Relaxed surfaces of Y6Al3LiS14 (P3)

Miller indices refer to the conventional cell with roughly a = 9.6 Å, c = 6.0 Å. A slab's termination, or an adsorbate's site, needn't be the most stable one. Unless it was free, the lattice is the bulk crystal's, which may come from another functional.

A (02-21) slab (9 Al, 3 Li, 42 S and 18 Y atoms), relaxed in r2SCAN+rVV10 with the first 24 atoms held:
72
Lattice="9.6003 0 0 4.8002 14.7549 0 0 0 24.9952" pbc="T T F"
S 9.6 5.541 11.084
S 9.378 9.295 11.203
S 4.978 14.334 11.324
S 4.8 1.433 11.637
S 9.851 12.624 11.648
Y 11.849 14.63 11.644
Li 4.8 11.985 12.125
Y 7.71 14.28 12.158
Y 9.928 3.114 12.342
Al 9.6 7.38 12.338
S 6.422 4.731 12.403
Y 4.442 6.755 12.374
Y 11.521 10.343 12.559
S 2.928 4.487 12.761
S 4.653 9.458 12.76
Al 4.8 3.265 12.886
Y 7.352 10.024 13.028
S 11.458 7.698 13.543
S 7.986 1.458 13.674
S 12.593 12.743 13.656
Al 4.8 14.446 13.803
S 1.762 1.314 13.885
S 7.964 7.482 13.861
S 6.43 12.569 13.911
S 9.6 0.368 7.51
S 9.122 4.227 7.792
S 9.924 7.604 7.926
S 4.901 9.414 7.902
S 9.656 11.154 8.038
Y 11.746 9.448 8.484
Li 4.806 7.002 8.632
Al 9.501 2.194 8.722
S 4.685 4.461 8.729
Y 7.967 9.211 8.872
S 11.101 14.561 8.946
Y 11.263 5.349 9.045
Y 5.204 13.111 9.048
Y 4.336 1.771 9.112
S 7.733 14.153 9.273
Al 9.645 12.933 9.41
Y 7.257 4.836 9.751
S 1.822 2.693 9.905
S 2.989 7.574 10.188
S 12.786 11.251 10.216
Al 4.875 9.509 10.27
S 7.966 2.342 10.413
S 6.429 7.494 10.353
S 6.618 11.063 10.438
S 9.744 4.549 14.612
S 9.582 10.621 14.632
S 9.477 14.373 14.643
S 5.066 2.943 15.123
S 4.761 6.46 15.125
Y 7.086 4.951 15.214
Y 2.78 4.503 15.506
Li 9.648 2.247 15.669
Y 9.952 8 15.814
Al 4.616 8.561 15.758
S 6.281 9.906 15.838
Y 4.283 11.87 15.892
Y 6.856 0.696 15.984
Al 9.596 12.527 15.999
S 14.294 14.521 16.18
Y 2.557 0.308 16.281
S 12.386 9.58 16.293
S 7.859 3.055 17.09
Al 9.631 4.64 17.103
S 11.548 12.952 17.052
S 8.14 6.407 17.16
S 1.805 2.75 17.256
S 11.374 6.157 17.266
S 7.912 12.823 17.411

A (11-21) slab (9 Al, 3 Li, 42 S and 18 Y atoms), relaxed in r2SCAN+rVV10 with the first 28 atoms held:
72
Lattice="11.3715 0 0 -0.7859 11.3443 0 0 0 26.6965" pbc="T T F"
Li 1.797 1.926 11.306
S 7.397 6.821 11.27
S 4.964 9.382 11.421
S 4.211 2.897 11.504
S 1.885 7.279 11.921
S 1.589 10.98 12.088
Y 7.28 10.516 12.385
S 9.918 9.388 12.624
Y 9.988 3.139 12.773
Al 3.772 8.104 12.798
Y 2.669 4.743 12.881
S 10.346 5.865 12.937
Al 0.201 0.215 13.149
S 7.402 3.871 13.285
S 1.149 2.46 13.648
S 4.835 6.287 13.555
S 5.922 0.488 13.964
Y 7.787 6.49 13.976
S 9.466 0.815 14.123
Y 0.495 8.12 14.132
Y 3.227 0.693 14.495
Al 6.214 2.597 14.657
S 6.792 8.959 14.718
S 3.079 9.122 14.666
S 4.13 3.321 15.041
Li 9.116 9.769 15.077
S 1.698 5.882 15.192
S 0.158 10.741 15.275
S 9.418 1.26 7.47
S 5.46 10.481 7.935
S 5.221 2.772 8.348
Al 8.04 0.21 8.829
S 2.136 1.363 8.82
Y 11.067 2.517 8.925
S 2.164 9.479 8.914
S 4.596 6.046 9.297
Y 2.067 6.957 9.33
Y 6.068 8.279 9.339
Al 3.347 3.252 9.397
S 10.751 7.395 9.372
Y 4.596 0.249 9.741
S 8.281 9.772 9.793
S 1.471 4.391 10.082
S 9.21 4.094 10.16
Y -0.182 9.994 10.171
Y 6.436 4.026 10.479
S 7.15 1.207 10.704
Al 9.556 6.234 10.841
S 10.729 1.075 11.076
S 10.111 3.692 15.76
S 9.661 7.42 15.862
S 6.597 5.99 16.313
Y 3.959 6.991 16.278
Y 5.886 10.945 16.39
Y 10.803 1.129 16.691
Al 0.594 4.611 16.758
S 6.949 2.414 16.894
Al 7.311 8.143 17.048
S 4.088 0.334 17.163
S 1.552 2.684 17.394
S 8.355 10.361 17.405
Y 8.711 5.054 17.529
Y 4.208 3.063 17.604
S 1.658 8.259 17.594
Al 1.525 10.416 17.551
S 5.26 8.828 17.841
Y 10.425 8.347 18.243
S 3.942 5.426 18.506
S -0.284 5.603 18.57
S -0.153 11.004 18.799
S 8.106 7.237 19.08
Li 5.626 6.93 19.247

A (2-1-11) slab (9 Al, 3 Li, 42 S and 18 Y atoms), relaxed in r2SCAN+rVV10 with the first 28 atoms held:
72
Lattice="11.3715 0 0 -0.7859 11.3443 0 0 0 27.2199" pbc="T T F"
S 10.502 7.193 11.421
S 0.741 2.475 11.644
S 2.192 9.313 11.903
S 2.447 5.479 12.028
Y 8.219 6.042 12.394
S 5.685 7.32 12.715
Y 6.295 2.15 12.784
Al 0.319 8.467 12.793
Y 2.193 0.495 12.913
S 5.152 10.78 12.977
Li 4.736 5.076 13.214
S 8.888 1.401 13.328
S 3.685 2.708 13.528
S 10.613 10.269 13.571
S 10.398 4.779 14.003
Y 7.684 10.117 14.035
Y 3.608 8.489 14.117
S 6.91 4.496 14.275
Y 1.709 4.546 14.531
S 1.034 7.436 14.648
S 8.563 7.561 14.647
Al 10.08 2.679 14.705
S 0.783 1.944 15.114
Al 6.332 6.786 15.057
S 2.397 10.694 15.192
S 4.008 5.976 15.415
S 6.244 1.469 15.674
S 5.713 8.979 15.799
S 6.956 3.986 7.451
S 10.16 6.192 8.009
Al 8.335 5.066 8.789
Y 5.265 2.746 8.915
S 2.691 3.798 8.985
S 2.048 7.278 8.965
S -0.451 10.785 9.272
Y 9.451 8.404 9.37
S 4.811 9.294 9.363
Y 2.166 9.823 9.39
Li 1.609 1.63 9.498
S 7.273 6.815 9.808
Y 0.489 5.227 9.994
S 7.201 1.255 10.156
Y 4.375 6.736 10.314
S 3.71 0.963 10.467
S 9.337 3.96 10.53
Y 9.88 1.117 10.866
Al 5.902 10.509 10.872
S 5.43 4.186 11.024
S 8.063 9.881 11.232
Al 3.079 3.328 11.305
Y 0.2 9.514 16.287
S 8.941 10.799 16.333
Y 9.683 5.793 16.472
Al 4.379 0.633 16.704
Y 5.421 4.036 16.735
S 9.239 3.04 16.799
Li 8.085 8.511 17.072
S 0.869 4.891 17.191
S 7.042 6.182 17.235
S 3.287 2.507 17.283
Al 2.662 6.169 17.636
S 2.514 8.327 17.63
Y 0.373 2.091 17.767
Y 7.787 0.523 17.858
S 10.232 7.939 17.964
Y 5.128 8.294 18.335
S 0.399 10.983 18.462
S 4.5 11.012 18.495
Al 9.577 10.296 18.693
S 4.327 5.569 18.893
S 7.43 9.489 19.189
S 9.824 1.061 19.487

A (10-11) slab (9 Al, 3 Li, 42 S and 18 Y atoms), relaxed in r2SCAN+rVV10 with the first 28 atoms held:
72
Lattice="9.6003 0 0 -4.8002 10.3087 0 0 0 30.0018" pbc="T T F"
S 7.839 3.519 12.37
S 1.614 3.313 12.521
S 4.8 1.276 12.565
Y 0.359 8.899 12.944
Li 0 5.224 13.264
S 1.636 0.102 13.619
Al 4.8 8.885 13.569
S -1.63 7.03 13.787
S 2.942 10.1 13.847
S 4.55 4.769 13.918
S 1.808 6.781 13.969
Y -0.328 2.038 14.222
Al 4.8 2.587 14.354
S 5.022 7.815 15.522
S 6.672 2.504 15.579
S -0.178 4.504 15.638
Y 6.69 5.335 15.556
S 0.148 9.377 15.632
Al 0 6.985 15.666
S 3.178 2.154 15.836
Y 2.551 4.834 15.923
Y -2.552 9.664 16.188
Y 2.88 9.207 16.524
S 0 0.864 16.69
S -1.762 7.123 17.285
S 1.614 6.916 17.436
S 4.8 4.88 17.481
Y 5.159 2.194 17.859
S 0.01 8.02 7.422
Li 0.124 2.197 8.357
Y 0.387 5.663 8.393
S 2.98 6.607 8.614
S -3.209 6.986 8.642
S 4.532 1.194 8.949
S -1.542 3.77 8.931
Al 4.841 5.513 8.865
S 1.847 3.48 9.237
Al -0.042 9.282 9.21
Y 4.398 8.694 9.626
S -0.13 0.914 10.323
S 1.859 9.266 10.523
Y 6.641 1.771 10.563
S 5.049 4.228 10.589
Al 0.024 3.58 10.778
S -1.641 8.902 10.815
S 0.234 6.051 10.939
Y 2.61 1.268 10.971
Y -2.472 6.118 11.299
Y 2.869 5.522 11.741
S 4.799 7.467 11.846
Li -0.007 8.955 18.241
Al -0.03 2.204 18.442
S 3.107 0.342 18.526
S 1.6 3.716 18.501
S 6.697 0.15 18.643
S 7.751 3.503 18.643
S 4.644 8.341 18.78
Al 4.797 6.168 19.427
Y -0.286 5.698 19.509
Y -2.765 9.043 20.31
S 0.162 1.028 20.373
Y 2.543 8.62 20.475
S 4.914 2.55 20.63
S -2.892 6.271 20.595
S -0.103 8.328 20.638
S 2.961 5.917 20.734
Y 2.134 2.903 20.991
Y 7.638 2.511 21.122
Al 4.812 0.366 21.464
S -0.057 4.23 21.791
S 2.777 0.451 22.314
S 6.844 0.174 22.382

A (20-21) slab (9 Al, 3 Li, 42 S and 18 Y atoms), relaxed in r2SCAN+rVV10 with the first 29 atoms held:
72
Lattice="9.6003 0 0 -4.8002 14.7549 0 0 0 25.4697" pbc="T T F"
S 7.971 4.141 10.829
S 1.614 0.216 10.874
Li 0 2.265 10.938
S -1.622 9.947 10.951
S 1.808 3.968 11.084
S 0 13.065 11.594
S 4.55 2.054 11.706
S 0.148 6.97 11.787
S 5.022 5.46 12.204
Y 7.048 7.426 12.216
S 4.8 9.015 12.187
Al 0 4.726 12.616
Y 2.88 7.106 12.685
Al 4.8 0.142 12.844
Y 0.359 10.658 12.846
Y 4.473 14.335 12.902
S -3.164 12.308 12.979
Y 6.69 3.133 13.062
S 2.942 12.092 13.297
S -0.178 2.377 13.416
Al 4.8 10.853 13.44
Y 2.551 2.784 13.575
S 6.672 0.471 14.027
S 7.839 5.395 14.097
S 1.614 5.251 14.308
S -1.63 9.176 14.264
S 3.178 0.227 14.385
Li 0 7.3 14.372
S 1.808 9.003 14.519
S -2.802 14.267 7.815
S -0.004 7.838 8.052
S -0.105 2.317 8.254
S -0.298 11.633 8.258
S 5.381 0.288 8.422
S 4.794 3.859 8.614
Al 0.286 0.222 9.02
Y 6.94 2.269 9.087
Y 3.241 1.629 9.176
Al -0.075 9.645 9.294
S 4.573 11.881 9.334
Y 0.46 5.773 9.484
S 6.306 7.308 9.53
Y 4.351 9.247 9.637
Y 1.78 12.721 9.561
S 2.937 6.924 9.781
Al 4.822 5.679 9.952
Y -2.321 12.47 9.955
S 7.993 0.176 10.535
S 1.828 10.074 10.556
S 4.737 3.497 15.088
S 4.635 7.153 15.132
S 0.181 11.937 15.165
S 5.047 10.541 15.712
Y -2.382 12.609 15.822
S 4.707 14.025 15.767
Al -0.229 1.497 15.941
Y 2.81 11.941 15.906
Y 5.115 1.089 16.205
Al 0.012 9.831 16.227
S 1.496 2.692 16.412
Y -0.425 4.749 16.404
Y 6.82 8.204 16.404
Al 4.782 5.333 16.5
S 7.576 2.405 16.785
Y 2.554 7.844 16.794
S -0.103 7.454 16.9
S 6.755 5.721 17.499
S -1.785 10.441 17.554
S -0.854 14.037 17.66
S 1.781 10.301 17.769
S 3.06 5.561 17.874
Li -0.136 11.916 18.447
